Relaxed crystal structures

SnTe2 (P-3m1), relaxed in vdW-DF-cx:
{"group": "P-3m1", "cell": {"a": 4.316, "c": 5.673}, "sites": [["Sn", "1a", 0, 0, 0], ["Te", "2d", "1/3", "2/3", 0.3077]]}

MgBr2 (P-3m1), relaxed in HSE06+D3:
{"group": "P-3m1", "cell": {"a": 3.796, "c": 6.136}, "sites": [["Mg", "1a", 0, 0, 0], ["Br", "2d", "1/3", "2/3", 0.243]]}
